Computed properties of BaAs2N (C2/m)

This crystal was modelled from BaAs2P (C2/m; itself a constructed crystal) by replacing P by N.

r2SCAN: meta-GGA DFT (our DFT code), gave the structure
PBEsol: plane-wave DFT (our DFT code), relaxed for itself

Computing times, on virtual CPUs of a shared AMD EPYC server
Method | k-points | One run
r2SCAN (our DFT code) | 6×6×9 | 2.2 min on 1 CPU
PBEsol (our DFT code) | 6×6×9 | 72 s on 1 CPU
revTPSS (VASP) | 6×6×9 | not given
HSE06 (VASP) | 6×6×8 | not given
HISS (our DFT code) | 6×6×9 | 57 s on 8 CPUs
One run is the wall time to compute the 8-atom cell from scratch, at fixed geometry with those k-points, plus any analysis of its bands, orbitals and charges, which differs between methods. HSE06 (VASP) takes its exact exchange from every second k-point along each axis.

The density of states is a broadened average over interpolated bands, and can be 20% or more from the value at the Fermi level itself.

The crystal is monoclinic (C2/m). Its primitive cell in JSON:
{"lattice_angstrom": [[5.7339, -3.8823, 0.0468], [5.7339, 3.8823, 0.0468], [-1.9072, 0.0, 4.1751]], "species": ["N", "N", "As", "As", "As", "As", "Ba", "Ba"], "fractional": [[0.4386, 0.4386, 0.0072], [0.5614, 0.5614, 0.9928], [0.7885, 0.3803, 0.7605], [0.2115, 0.6197, 0.2395], [0.6197, 0.2115, 0.2395], [0.3803, 0.7885, 0.7605], [0.183, 0.183, 0.4043], [0.817, 0.817, 0.5957]]}

Formation energy (eV/atom): r2SCAN gives −0.331, PBEsol gives −0.276
Volume per atom (Å³): r2SCAN gives 23.32, PBEsol gives 22.36
Bulk modulus (GPa): PBEsol gives 48
Density of states at E_F (states/eV per atom): r2SCAN gives 0.04, PBEsol gives 0.12
Shear modulus (GPa): PBEsol gives 20
Debye temperature from elasticity (K): PBEsol gives 225
Highest phonon at Γ (cm⁻¹): r2SCAN gives 764, PBEsol gives 811

It has no band gap in r2SCAN. The machine-learned potential MACE-MPA-0 has no result, as it relaxes the crystal to another structure.

At 0 K, r2SCAN finds no imaginary vibration at the zone centre.